Relaxed point defects in Ga4Sb2TeGe (I-4)

Each is one defect in a periodic cell, named by the atoms that it adds and removes. Nearby atoms may have rearranged, and its site needn't be the most stable one. Unless it was free, the lattice is the bulk crystal's, which may come from another functional.

One Te vacancy (Ga24Ge6Sb12Te5, charge -2), relaxed in r2SCAN:
47
Lattice="3.0259 -9.0776 -6.0413 3.0259 9.0776 -6.0413 9.0776 -3.0259 6.0413" pbc="T T T"
Sb 6.058 -3.02 -9.147
Ge 9.024 -0.007 -9.081
Sb 6.047 3.01 -9.075
Ga 4.405 -4.471 -7.663
Ga 7.27 -1.087 -7.684
Ga 4.913 0.978 -7.65
Sb 3.218 2.759 -6.156
Sb 8.927 -2.82 -6.149
Te 6.036 6.023 -6.071
Te 6.059 -5.964 -6.017
Sb 8.814 2.8 -5.97
Sb 3.304 -2.761 -5.94
Ga 13.489 -4.474 -4.466
Ga 4.553 4.332 -4.46
Ga 4.614 -7.634 -4.442
Ga 7.58 -4.303 -4.382
Ga 10.642 -1.636 -4.449
Ga 5.142 -1.07 -4.407
Ga 6.956 1.048 -4.407
Ge 6.011 2.958 -3.058
Sb 9.086 -6.011 -2.977
Ge 6.073 -2.96 -2.999
Ge 12.147 -3.001 -3.043
Sb 9.056 -0.062 -3.007
Sb 3.062 0.022 -2.981
Ge 12.11 3 -3.018
Sb 9.052 6.039 -3.033
Ga 10.722 -10.523 -1.658
Ga 4.7 -4.528 -1.667
Ga 10.801 1.415 -1.671
Ga 7.333 4.511 -1.695
Ga 7.364 -7.587 -1.643
Ga 10.796 -4.466 -1.599
Ga 1.379 -1.536 -1.642
Ga 4.617 1.613 -1.56
Ga 7.506 -1.634 -1.534
Te 9.046 2.974 -0.088
Sb 12.085 -12.089 -0.008
Te 9.117 -8.999 -0.027
Sb 6.045 -0.003 0.02
Te 9.078 -3.106 0.112
Ga 10.675 -7.315 1.615
Ga 7.472 -4.829 1.644
Ga 4.443 -1.408 1.63
Ga 10.608 -1.351 1.659
Ga 7.598 1.404 1.652
Ge 9.105 0.051 3.027

One Te vacancy (Ga24Ge6Sb12Te5, charge -1, atomic moments summing to 0.5 μB), loosely relaxed in r2SCAN:
47
Lattice="3.0259 -9.0776 -6.0413 3.0259 9.0776 -6.0413 9.0776 -3.0259 6.0413" pbc="T T T"
Sb 6.046 -3.029 -9.093
Sb 6.045 3.008 -9.047
Ga 7.693 -1.451 -7.741
Ga 4.39 -4.517 -7.628
Ga 4.596 1.286 -7.582
Sb 9.069 -3.001 -6.062
Sb 3.069 2.932 -6.088
Te 6.054 -6.013 -6.012
Sb 8.823 2.852 -5.986
Sb 3.272 -2.799 -5.938
Ga 5.102 -1.087 -4.524
Ga 6.96 1.073 -4.548
Ga 4.583 -7.665 -4.416
Ga 7.533 -4.362 -4.362
Ga 13.543 -4.419 -4.434
Ga 10.662 -1.622 -4.4
Ga 4.579 4.375 -4.434
Sb 9.034 -0.024 -3.058
Ge 6.025 2.934 -3.093
Ge 6.064 -9.041 -3.043
Sb 9.08 -6.025 -2.962
Ge 12.131 -3.022 -3.001
Ge 6.06 -2.927 -3.046
Sb 3.072 0.02 -3.035
Ge 12.101 3.011 -3.032
Sb 9.062 6.036 -3.032
Ga 4.697 -4.481 -1.681
Ga 1.395 -1.543 -1.674
Ga 10.718 1.502 -1.683
Ga 7.404 4.43 -1.711
Ga 10.708 -10.526 -1.645
Ga 7.387 -7.57 -1.596
Ga 10.771 -4.485 -1.579
Ga 7.495 -1.598 -1.585
Ga 4.627 1.594 -1.593
Te 9.11 -9.021 0
Te 3.01 -3.033 -0.029
Sb 6.049 0.002 0.006
Te 9.057 2.993 -0.022
Te 9.064 -3.084 0.068
Ga 10.65 -7.339 1.634
Ga 7.491 -4.795 1.627
Ga 4.469 -1.411 1.622
Ga 10.556 -1.37 1.671
Ga 7.586 1.392 1.666
Ge 9.086 0.038 3.042
Sb 9.081 -3.016 6.018

One Te vacancy (Ga24Ge6Sb12Te5, charge -3, atomic moments summing to 0.6 μB), loosely relaxed in r2SCAN:
47
Lattice="3.0259 -9.0776 -6.0413 3.0259 9.0776 -6.0413 9.0776 -3.0259 6.0413" pbc="T T T"
Sb 6.085 -2.988 -9.072
Ge 9.001 -0.018 -9.033
Sb 6.036 2.97 -9.015
Ga 4.393 -4.48 -7.667
Ga 7.202 -0.961 -7.544
Ga 4.934 0.894 -7.518
Sb 8.926 -2.809 -6.128
Sb 3.238 2.77 -6.103
Te 6.041 6.023 -6.051
Te 6.062 -5.99 -6.049
Sb 15.106 -3.009 -6.025
Sb 8.894 2.874 -5.985
Sb 3.228 -2.843 -5.924
Ga 7.023 1.054 -4.664
Ga 5.08 -1.044 -4.634
Ga 4.619 -7.636 -4.42
Ga 13.506 -4.473 -4.416
Ga 7.54 -4.296 -4.4
Ga 10.631 -1.65 -4.39
Ga 4.573 4.336 -4.383
Ge 6.009 -2.909 -3.084
Ge 6.096 2.906 -3.101
Sb 9.078 -6.008 -3.01
Ge 12.165 -3.008 -2.984
Sb 3.065 -0.021 -3.018
Sb 9.052 -0.003 -3.028
Ge 12.118 2.996 -2.999
Sb 9.058 6.039 -3.026
Ga 7.371 -7.57 -1.658
Ga 4.72 -4.499 -1.692
Ga 7.32 4.507 -1.693
Ga 10.721 -10.527 -1.644
Ga 10.784 -4.501 -1.597
Ga 7.484 -1.616 -1.609
Ga 1.382 -1.53 -1.628
Ga 10.814 1.409 -1.646
Ga 4.639 1.591 -1.622
Te 9.064 2.988 -0.058
Te 9.089 -9.026 -0.013
Sb 6.039 -0.015 0.007
Te 9.081 -3.078 0.072
Ga 10.637 -7.381 1.636
Ga 7.524 -4.793 1.636
Ga 7.598 1.398 1.633
Ga 4.435 -1.392 1.65
Ga 10.608 -1.364 1.668
Ge 9.096 0.043 3.023

One Sb vacancy (Ga24Ge6Sb11Te6, charge +3), relaxed in r2SCAN:
47
Lattice="3.0259 -9.0776 -6.0413 3.0259 9.0776 -6.0413 9.0776 -3.0259 6.0413" pbc="T T T"
Sb 6.063 -3.045 -9.071
Ge 9.09 -0.012 -8.962
Ga 4.411 -4.62 -7.718
Ga 7.658 -1.496 -7.663
Ga 4.074 1.177 -7.427
Te 6.068 -6.047 -6.066
Sb 3.077 -3.017 -6.087
Sb 9.074 -3.027 -6.057
Te 12.077 -0.01 -6.062
Te 6.051 0.003 -6.044
Sb 9.1 2.985 -5.988
Sb 3.019 3.079 -6.008
Te 6.037 6.075 -6.015
Ga 4.888 -7.992 -4.691
Ga 13.6 -4.471 -4.427
Ga 7.55 -4.435 -4.42
Ga 4.555 -1.608 -4.399
Ga 10.591 -1.627 -4.419
Ga 7.492 1.638 -4.363
Ga 4.632 4.399 -4.366
Ge 12.079 -3.071 -3.151
Ge 6.086 -2.997 -3.125
Sb 9.096 -6.05 -3.042
Sb 3.026 0.02 -3.026
Sb 9.047 -0.03 -3.021
Ge 6.072 3.028 -2.993
Sb 9.076 6.058 -3.01
Ge 12.062 3.02 -2.926
Ga 10.72 -10.505 -1.678
Ga 7.453 -7.554 -1.652
Ga 1.416 -1.547 -1.658
Ga 10.703 -4.475 -1.645
Ga 7.416 -1.575 -1.602
Ga 4.696 1.545 -1.642
Ga 10.652 1.52 -1.621
Ga 7.446 4.497 -1.626
Ga 4.983 -4.193 -1.361
Te 9.086 -3.03 -0.009
Sb 6.054 0.007 0.008
Te 9.075 3.02 -0.011
Sb 12.061 6.047 -0.045
Ga 10.241 -7.132 1.345
Ga 4.503 -1.364 1.649
Ga 10.525 -1.396 1.641
Ga 7.622 1.394 1.619
Ga 7.633 -4.636 1.653
Ge 9.072 0.009 2.983

One Sb vacancy (Ga24Ge6Sb11Te6, charge -3), loosely relaxed in r2SCAN:
47
Lattice="3.0259 -9.0776 -6.0413 3.0259 9.0776 -6.0413 9.0776 -3.0259 6.0413" pbc="T T T"
Sb 6.076 -3.096 -9.14
Ga 7.717 -1.514 -7.752
Ga 4.422 -4.621 -7.708
Ga 4.448 1.43 -7.746
Te 6.09 -6.102 -6.1
Sb 9.11 -3.06 -6.088
Te 6.065 -0.058 -6.079
Sb 3.073 2.998 -6.119
Sb 3.045 -3.069 -6.032
Ga 14.961 -2.866 -5.938
Ga 4.577 -7.848 -4.559
Ga 13.679 -4.428 -4.558
Ga 7.502 -4.436 -4.455
Ga 10.711 -1.689 -4.457
Ga 7.573 1.59 -4.471
Ga 4.692 4.377 -4.504
Ga 4.509 -1.581 -4.346
Ge 6.093 -9.127 -3.1
Sb 3.086 -6.108 -3.091
Sb 9.092 -6.076 -3.06
Ge 12.167 -3.118 -3.09
Ge 6.034 -3.04 -3.062
Sb 9.137 -0.047 -3.066
Ge 6.103 2.974 -3.081
Sb 2.835 -0.13 -2.868
Ga 4.649 1.479 -1.791
Ga 10.851 1.608 -1.792
Ga 7.466 -7.685 -1.682
Ga 7.464 -1.605 -1.667
Ga 7.482 4.455 -1.691
Ga 4.646 -4.499 -1.63
Ga 10.759 -4.523 -1.646
Sb 6.111 -6.09 -0.056
Te 2.961 -3.001 -0.079
Sb 6.042 -0.034 -0.062
Te 9.096 2.973 -0.058
Te 9.166 -9.118 -0.033
Te 9.109 -3.049 -0.032
Ga 4.482 -1.506 1.553
Ga 10.652 -1.413 1.626
Ga 7.62 1.355 1.568
Ga 7.7 -4.793 1.676
Ga 10.492 -7.392 1.751
Sb 6.09 -3.063 2.945
Ge 9.1 -0.023 2.937
Ge 9.338 -5.767 3.261
Ga 7.838 -1.596 4.343

One Sb vacancy (Ga24Ge6Sb11Te6, charge +1), loosely relaxed in r2SCAN:
47
Lattice="3.0259 -9.0776 -6.0413 3.0259 9.0776 -6.0413 9.0776 -3.0259 6.0413" pbc="T T T"
Sb 6.04 -3.02 -9.087
Ge 9.006 0.084 -9.03
Ga 4.387 -4.545 -7.679
Ga 7.665 -1.458 -7.699
Ga 4.126 1.274 -7.539
Te 6.02 -6.045 -6.06
Sb 9.064 -3.017 -6.086
Te 6.031 0.033 -6.084
Sb 9.094 2.986 -6.021
Te 6.014 6.081 -6.032
Ga 7.516 -4.429 -4.459
Ga 13.591 -4.432 -4.471
Ga 4.512 -1.602 -4.477
Ga 10.618 -1.617 -4.473
Ga 4.492 -7.598 -4.422
Ga 7.494 1.635 -4.383
Ga 4.602 4.41 -4.385
Ge 6.062 -2.965 -3.156
Ge 12.048 -3.098 -3.136
Sb 9.074 -6.032 -3.04
Sb 3.009 0.027 -3.039
Sb 9.069 -0.02 -3.032
Ge 6.054 3.035 -3.01
Ga 1.369 -1.563 -1.68
Ga 4.658 1.563 -1.654
Ga 10.716 1.598 -1.681
Ga 7.447 4.52 -1.665
Ga 10.665 -10.5 -1.644
Ga 7.472 -7.61 -1.633
Ga 10.722 -4.529 -1.578
Ga 7.414 -1.564 -1.62
Ga 4.904 -4.241 -1.456
Te 9.116 -9.055 0.043
Te 9.072 -3.023 -0.017
Sb 6.043 0.031 -0.012
Sb 12.077 0.062 0.01
Te 9.068 3.039 -0.046
Sb 12.054 -6.146 0.071
Ga 7.698 -4.722 1.637
Ga 10.506 -1.367 1.64
Ga 4.458 -1.326 1.612
Ga 7.62 1.407 1.619
Ga 10.972 -7.896 1.948
Ge 9.243 -6.194 2.953
Sb 6.064 -3.018 2.977
Ge 9.058 0.029 3.021
Sb 9.057 -2.989 6.003

One Sb vacancy (Ga24Ge6Sb11Te6, charge -1), loosely relaxed in r2SCAN:
47
Lattice="3.0259 -9.0776 -6.0413 3.0259 9.0776 -6.0413 9.0776 -3.0259 6.0413" pbc="T T T"
Sb 5.998 -2.925 -9.234
Ga 7.639 -1.439 -7.769
Ga 4.419 1.457 -7.754
Ga 4.454 -4.526 -7.734
Te 6.073 -5.996 -6.066
Sb 9.109 -2.985 -6.139
Sb 3.041 -2.991 -6.043
Te 5.992 -0.025 -6.022
Sb 9.081 3.056 -5.989
Te 6.024 6.026 -5.968
Ga 4.192 -7.94 -5.088
Ga 13.96 -4.135 -5.128
Ga 7.537 -4.345 -4.487
Ga 10.686 -1.62 -4.481
Ga 7.505 1.603 -4.423
Ga 4.578 4.381 -4.386
Ga 4.506 -1.62 -4.305
Ge 12.306 -3.057 -3.287
Ge 5.866 -8.998 -3.201
Sb 3.081 -6.127 -3.125
Sb 9.077 -6.018 -3.046
Ge 6.063 -3.014 -3.014
Sb 9.075 -0.049 -3.026
Ge 6.046 2.97 -3.004
Sb 2.851 -0.078 -2.767
Ge 12.119 3.125 -2.841
Sb 9.218 6.111 -2.806
Ga 7.325 -7.563 -1.752
Ga 10.851 -4.464 -1.774
Ga 4.666 -4.534 -1.692
Ga 7.481 4.432 -1.657
Ga 7.456 -1.596 -1.588
Ga 4.629 1.543 -1.607
Ga 10.675 1.538 -1.622
Ga 11.051 -10.672 -1.122
Ga 0.989 -1.408 -1.036
Te 9.107 -8.989 0.02
Te 9.154 -3.055 -0.031
Sb 6.031 -0.051 0.045
Sb 12.101 -0.045 -0.005
Te 9.055 2.945 0.047
Ga 10.575 -7.357 1.741
Ga 7.637 -4.636 1.71
Ga 4.479 -1.415 1.733
Ga 10.57 -1.427 1.705
Ga 7.575 1.294 1.716
Ge 9.087 -0.084 3.148

One Sb vacancy (Ga24Ge6Sb11Te6, charge +2, atomic moments summing to 0.4 μB), relaxed in r2SCAN:
47
Lattice="3.0259 -9.0776 -6.0413 3.0259 9.0776 -6.0413 9.0776 -3.0259 6.0413" pbc="T T T"
Sb 6.052 -3.033 -9.079
Ge 9.062 0.025 -8.985
Ga 4.4 -4.582 -7.691
Ga 7.661 -1.477 -7.677
Ga 4.11 1.241 -7.492
Te 6.057 -6.041 -6.07
Sb 9.067 -3.024 -6.07
Te 6.045 0.024 -6.062
Sb 3.021 -3.06 -6.032
Sb 9.086 2.994 -6.006
Sb 3.013 3.084 -6.013
Te 6.025 6.075 -6.031
Ga 4.747 -7.847 -4.594
Ga 10.607 -1.622 -4.451
Ga 7.542 -4.434 -4.432
Ga 13.599 -4.444 -4.445
Ga 4.542 -1.61 -4.445
Ga 7.503 1.631 -4.364
Ga 4.624 4.407 -4.369
Ge 12.067 -3.075 -3.145
Ge 6.078 -2.983 -3.142
Sb 9.089 -6.046 -3.036
Sb 3.02 0.01 -3.033
Sb 9.069 -0.028 -3.014
Ge 6.067 3.026 -2.998
Ge 12.12 2.985 -3.002
Ga 10.683 -10.498 -1.672
Ga 1.389 -1.555 -1.662
Ga 7.455 -7.569 -1.635
Ga 10.721 -4.5 -1.619
Ga 7.42 -1.58 -1.606
Ga 4.678 1.545 -1.649
Ga 10.685 1.563 -1.635
Ga 7.447 4.506 -1.641
Ga 4.927 -4.227 -1.428
Te 9.071 -9.064 -0.001
Te 9.086 -3.036 -0.012
Sb 6.05 0.011 -0.001
Te 9.073 3.03 -0.018
Ga 7.643 -4.661 1.638
Ga 10.519 -1.388 1.644
Ga 4.469 -1.347 1.624
Ga 7.622 1.398 1.621
Ga 10.574 -7.501 1.672
Sb 6.041 -3.012 2.996
Ge 9.071 0.02 3.002
Sb 9.034 -3.007 5.986

One Sb vacancy (Ga24Ge6Sb11Te6, charge -2, atomic moments summing to 0.5 μB), loosely relaxed in r2SCAN:
47
Lattice="3.0259 -9.0776 -6.0413 3.0259 9.0776 -6.0413 9.0776 -3.0259 6.0413" pbc="T T T"
Sb 6.1 -3.08 -9.112
Ga 4.434 -4.617 -7.716
Ga 7.729 -1.486 -7.734
Ga 4.451 1.442 -7.738
Te 6.1 -6.101 -6.107
Sb 9.118 -3.051 -6.09
Sb 3.086 -3.027 -6.053
Te 6.068 -0.043 -6.072
Sb 3.101 2.998 -6.077
Ga 14.978 -2.817 -5.889
Ga 4.6 -7.819 -4.529
Ga 7.508 -4.429 -4.461
Ga 13.717 -4.405 -4.531
Ga 10.721 -1.687 -4.456
Ga 7.556 1.613 -4.454
Ga 4.708 4.404 -4.468
Ga 4.508 -1.554 -4.314
Ge 6.107 -9.117 -3.089
Sb 3.111 -6.091 -3.062
Sb 9.103 -6.065 -3.064
Ge 12.181 -3.101 -3.087
Ge 6.037 -3.033 -3.07
Sb 9.138 -0.037 -3.076
Ge 6.065 2.947 -3.048
Sb 2.775 -0.196 -2.824
Ga 4.607 1.425 -1.781
Ga 7.493 -7.68 -1.68
Ga 10.765 -4.511 -1.663
Ga 7.461 -1.592 -1.682
Ga 10.777 1.542 -1.664
Ga 7.465 4.443 -1.693
Ga 4.643 -4.447 -1.599
Te 9.187 -9.148 -0.056
Sb 6.101 -6.086 -0.065
Te 2.921 -2.973 -0.108
Sb 6.039 -0.048 -0.053
Te 9.124 -3.027 -0.035
Te 9.112 3.005 -0.044
Ga 10.603 -7.471 1.62
Ga 7.647 -4.673 1.574
Ga 4.474 -1.51 1.561
Ga 7.628 1.354 1.571
Ga 10.672 -1.428 1.661
Ge 9.11 -0.023 2.936
Ge 9.104 -6.072 2.954
Sb 6.102 -3.056 2.98
Ga 7.88 -1.605 4.359

One Ge vacancy (Ga24Ge5Sb12Te6, charge -4), relaxed in r2SCAN:
47
Lattice="3.0259 -9.0776 -6.0413 3.0259 9.0776 -6.0413 9.0776 -3.0259 6.0413" pbc="T T T"
Sb 6.122 -3.113 -9.103
Sb 6.033 3.029 -9.03
Ga 4.426 -4.577 -7.659
Ga 7.664 -1.495 -7.672
Ga 4.377 1.437 -7.615
Sb 9.142 -3.135 -6.181
Te 6.06 -6.072 -6.077
Te 6.073 0.008 -6.035
Te 12.09 -0.008 -6.049
Sb 8.967 2.991 -5.937
Sb 3.167 3.07 -5.914
Ga 7.507 -4.388 -4.485
Ga 4.586 -7.646 -4.417
Ga 13.589 -4.502 -4.394
Ga 10.586 -1.704 -4.427
Ga 4.578 -1.602 -4.402
Ga 7.137 1.943 -3.989
Ga 5.024 4.095 -4.029
Sb 9.086 0.035 -3.063
Ge 6.039 -9.085 -3.047
Sb 9.046 -6.07 -3.046
Ge 6.074 -3.02 -3.046
Ge 12.125 -3.046 -3.046
Ge 12.072 3.047 -2.986
Sb 8.973 6.008 -3.003
Sb 3.139 0.088 -2.946
Ga 5.118 2.004 -2.07
Ga 6.985 4.051 -2.111
Ga 10.695 -10.586 -1.69
Ga 10.703 -4.504 -1.658
Ga 1.449 -1.53 -1.665
Ga 7.462 -1.519 -1.657
Ga 7.355 -7.581 -1.605
Ga 4.693 -4.461 -1.603
Ga 10.755 1.5 -1.55
Sb 6.034 0.114 -0.132
Sb 12.087 -6.047 0.012
Te 3.03 -3.005 -0.007
Te 9.089 -3.029 -0.01
Te 9.07 3.031 -0.021
Sb 12.101 6.045 -0.003
Ga 7.566 -4.645 1.644
Ga 4.545 -1.331 1.561
Ga 7.638 1.353 1.589
Ga 10.507 -7.426 1.664
Ga 10.609 -1.401 1.656
Ge 9.092 -0.012 3.018

One Ge vacancy (Ga24Ge5Sb12Te6, charge +2), loosely relaxed in r2SCAN:
47
Lattice="3.0259 -9.0776 -6.0413 3.0259 9.0776 -6.0413 9.0776 -3.0259 6.0413" pbc="T T T"
Sb 6.016 -2.992 -9.031
Sb 6.045 3.048 -9.038
Ga 4.372 -4.597 -7.686
Ga 7.695 -1.441 -7.653
Ga 4.451 1.455 -7.64
Sb 9.076 -3.175 -6.209
Te 6 -6.024 -5.989
Sb 3.059 -3.003 -6.033
Te 6.146 0.111 -5.936
Sb 3.16 3.061 -5.944
Ga 13.501 -4.426 -4.531
Ga 10.648 -1.743 -4.54
Ga 4.68 -1.62 -4.452
Ga 4.535 -7.7 -4.352
Ga 7.583 -4.407 -4.412
Ga 7.675 1.829 -4.266
Ga 4.743 4.516 -4.295
Ge 6.103 -3.01 -3.061
Sb 2.998 -0.043 -3.113
Sb 9.015 5.993 -3.054
Ge 6.046 -9.077 -3.028
Sb 9.073 -6.051 -2.977
Ge 12.111 -3.039 -2.991
Sb 9.159 -0.016 -2.983
Ga 7.052 4.246 -2.265
Ga 4.7 -4.458 -1.667
Ga 7.48 -1.572 -1.658
Ga 10.662 -10.569 -1.639
Ga 7.44 -7.658 -1.623
Ga 10.727 -4.496 -1.613
Ga 1.353 -1.571 -1.638
Ga 10.78 1.594 -1.577
Ga 4.312 1.208 -1.266
Te 8.965 3.028 -0.14
Te 9.088 -9.082 0.005
Sb 6.112 -5.974 -0.029
Te 3.08 -3.003 -0.016
Te 9.123 -2.994 -0.005
Sb 6.17 -0.007 0.051
Ga 10.569 -7.423 1.633
Ga 7.656 -4.606 1.617
Ga 4.509 -1.364 1.631
Ga 10.546 -1.315 1.61
Ga 7.672 1.48 1.651
Ge 9.079 -6.048 2.992
Ge 9.042 -0.024 3.016
Sb 9.078 -3.018 6.028

One Ge vacancy (Ga24Ge5Sb12Te6, charge -2), loosely relaxed in r2SCAN:
47
Lattice="3.0259 -9.0776 -6.0413 3.0259 9.0776 -6.0413 9.0776 -3.0259 6.0413" pbc="T T T"
Sb 6.199 -3.226 -9.09
Ge 9.062 -0.033 -9.07
Sb 6.034 3.036 -9.01
Ga 4.413 -4.594 -7.657
Ga 7.683 -1.522 -7.674
Ga 4.397 1.404 -7.646
Sb 9.129 -3.162 -6.16
Te 6.006 -6.06 -6.002
Sb 3.028 -2.996 -6.036
Te 6.107 0.048 -6.031
Sb 3.059 2.986 -6.004
Sb 9.06 3.064 -6.005
Te 6.042 5.976 -5.978
Sb 3.051 9.053 -6.037
Ga 10.587 -1.679 -4.478
Ga 4.558 -7.678 -4.362
Ga 13.651 -4.509 -4.398
Ga 7.506 -4.395 -4.443
Ga 4.599 -1.559 -4.432
Ga 7.218 2.263 -4.146
Ga 4.895 3.764 -4.135
Ge 6.061 -2.983 -3.066
Sb 8.985 0.153 -3.102
Sb 9.045 -6.079 -3.026
Ge 12.117 -3.062 -3.043
Sb 8.995 6.018 -3.024
Sb 3.125 0.081 -2.948
Ga 4.885 2.064 -1.877
Ga 7.221 4.025 -1.914
Ga 10.699 -10.606 -1.67
Ga 10.697 -4.507 -1.655
Ga 7.424 -1.471 -1.69
Ga 7.384 -7.629 -1.614
Ga 4.694 -4.423 -1.623
Ga 1.47 -1.56 -1.634
Ga 10.74 1.561 -1.62
Te 9.073 -2.988 -0.05
Sb 6.012 0.136 -0.119
Te 9.087 -9.087 -0.008
Te 9.11 3.012 0.021
Ga 7.615 -4.592 1.62
Ga 10.552 -1.429 1.647
Ga 4.508 -1.343 1.55
Ga 7.619 1.349 1.609
Ga 10.545 -7.426 1.653
Ge 9.085 -6.007 3.026
Ge 9.078 -0.028 3.03

One Ge vacancy (Ga24Ge5Sb12Te6, charge -3, atomic moments summing to 0.6 μB), loosely relaxed in r2SCAN:
47
Lattice="3.0259 -9.0776 -6.0413 3.0259 9.0776 -6.0413 9.0776 -3.0259 6.0413" pbc="T T T"
Sb 6.153 -3.149 -9.092
Ge 9.066 -0.013 -9.08
Sb 6.033 3.034 -9.025
Ga 4.435 -4.591 -7.652
Ga 7.673 -1.491 -7.671
Ga 4.385 1.43 -7.63
Sb 9.127 -3.131 -6.165
Te 6.054 -6.079 -6.05
Te 6.069 0.017 -6.029
Sb 8.992 3.008 -5.96
Te 6.052 6.044 -6.019
Sb 3.124 3.043 -5.948
Ga 7.506 -4.394 -4.468
Ga 10.591 -1.691 -4.454
Ga 4.576 -7.66 -4.398
Ga 13.61 -4.497 -4.413
Ga 4.576 -1.594 -4.401
Ga 7.137 2.037 -4.068
Ga 5.005 3.994 -4.101
Sb 9.051 0.064 -3.061
Sb 9.05 -6.074 -3.04
Ge 12.119 -3.051 -3.038
Ge 6.068 -3.013 -3.049
Ge 12.085 3.058 -3.001
Sb 8.983 6.013 -2.998
Sb 3.136 0.084 -2.934
Ga 5.056 2.028 -2.001
Ga 7.047 4.056 -2.035
Ga 10.7 -10.584 -1.691
Ga 10.702 -4.509 -1.655
Ga 1.449 -1.539 -1.66
Ga 7.449 -1.519 -1.661
Ga 7.369 -7.596 -1.612
Ga 4.69 -4.449 -1.607
Ga 10.745 1.535 -1.582
Sb 6.032 0.109 -0.12
Te 9.074 -9.086 -0.011
Sb 12.098 -6.044 0.009
Te 9.087 -3.023 -0.016
Sb 0.008 -0.006 -0.007
Te 9.07 3.03 -0.014
Ga 7.57 -4.627 1.635
Ga 4.538 -1.337 1.57
Ga 7.635 1.349 1.594
Ga 10.52 -7.427 1.657
Ga 10.595 -1.418 1.654
Ge 9.099 -0.014 3.02

One Ge vacancy (Ga24Ge5Sb12Te6, charge +1, atomic moments summing to 0.6 μB), loosely relaxed in r2SCAN:
47
Lattice="3.0259 -9.0776 -6.0413 3.0259 9.0776 -6.0413 9.0776 -3.0259 6.0413" pbc="T T T"
Sb 6.175 -3.162 -9.111
Ge 9.07 -0.007 -9.05
Ga 4.423 -4.595 -7.715
Ga 7.687 -1.493 -7.677
Ga 4.433 1.414 -7.686
Sb 9.111 -3.124 -6.147
Sb 3.076 -3.01 -6.064
Sb 3.08 3.025 -6.078
Te 6.022 -6.019 -5.981
Te 6.118 0.095 -6.01
Sb 9.041 3.082 -5.999
Ga 10.613 -1.651 -4.481
Ga 4.684 -1.606 -4.488
Ga 13.608 -4.474 -4.442
Ga 7.587 -4.377 -4.391
Ga 4.891 4.174 -4.43
Ga 4.551 -7.7 -4.345
Ga 7.223 2.197 -4.166
Ge 6.087 -2.992 -3.061
Sb 3.007 -0.018 -3.144
Sb 8.977 0.157 -3.096
Sb 9.046 -6.057 -2.958
Sb 3.027 -6.025 -2.999
Ge 12.11 -3.047 -3.044
Sb 9.051 6.005 -3.031
Ga 7.325 4.21 -1.889
Ga 4.719 -4.449 -1.66
Ga 7.483 -1.521 -1.702
Ga 10.726 1.594 -1.676
Ga 10.695 -10.575 -1.627
Ga 7.388 -7.638 -1.577
Ga 10.737 -4.497 -1.639
Ga 1.377 -1.564 -1.648
Ga 4.328 1.221 -1.282
Te 9.09 -9.072 -0.003
Te 3.074 -3.02 -0.021
Te 9.11 -2.986 -0.048
Sb 0.021 -0.003 -0.001
Te 9.081 2.996 -0.01
Sb 6.153 -0.027 0.06
Ga 10.581 -7.423 1.618
Ga 7.641 -4.601 1.587
Ga 10.525 -1.311 1.573
Ga 4.49 -1.392 1.654
Ga 7.643 1.447 1.695
Ge 9.089 -6.025 2.962
Ge 9.058 -0.027 3.029

One Ge vacancy (Ga24Ge5Sb12Te6, charge -1, atomic moments summing to 0.6 μB), loosely relaxed in r2SCAN:
47
Lattice="3.0259 -9.0776 -6.0413 3.0259 9.0776 -6.0413 9.0776 -3.0259 6.0413" pbc="T T T"
Sb 6.175 -3.219 -9.089
Ge 9.053 -0.023 -9.07
Sb 6.048 3.046 -9.023
Ga 4.405 -4.597 -7.662
Ga 7.688 -1.531 -7.685
Ga 4.42 1.401 -7.657
Sb 9.145 -3.143 -6.155
Te 6.033 -6.031 -6.022
Sb 3.029 -2.997 -6.036
Te 6.104 0.038 -6.036
Sb 3.059 2.988 -6.026
Sb 9.043 3.048 -5.99
Te 6.037 5.968 -5.975
Sb 3.041 9.058 -6.037
Ga 10.598 -1.666 -4.469
Ga 4.569 -7.677 -4.386
Ga 13.636 -4.503 -4.403
Ga 7.526 -4.381 -4.437
Ga 4.611 -1.577 -4.443
Ga 4.885 3.77 -4.158
Ga 7.198 2.206 -4.137
Ge 6.067 -2.977 -3.051
Sb 8.99 0.153 -3.083
Sb 9.038 -6.065 -3.008
Ge 12.114 -3.053 -3.034
Sb 3.123 0.094 -2.996
Sb 8.979 6.014 -3.043
Ga 4.888 2.02 -1.862
Ga 7.215 4.012 -1.9
Ga 10.68 -10.615 -1.665
Ga 7.44 -1.48 -1.674
Ga 7.392 -7.641 -1.612
Ga 10.702 -4.504 -1.648
Ga 4.701 -4.432 -1.615
Ga 1.478 -1.541 -1.63
Ga 10.745 1.581 -1.624
Sb 6.029 0.134 -0.102
Te 9.088 -9.084 -0.002
Te 9.072 -2.99 -0.031
Te 9.1 3.006 0.029
Ga 4.486 -1.347 1.546
Ga 10.554 -7.425 1.647
Ga 7.615 -4.614 1.615
Ga 10.543 -1.399 1.63
Ga 7.614 1.363 1.628
Ge 9.096 -6 3.022
Ge 9.059 -0.03 3.039
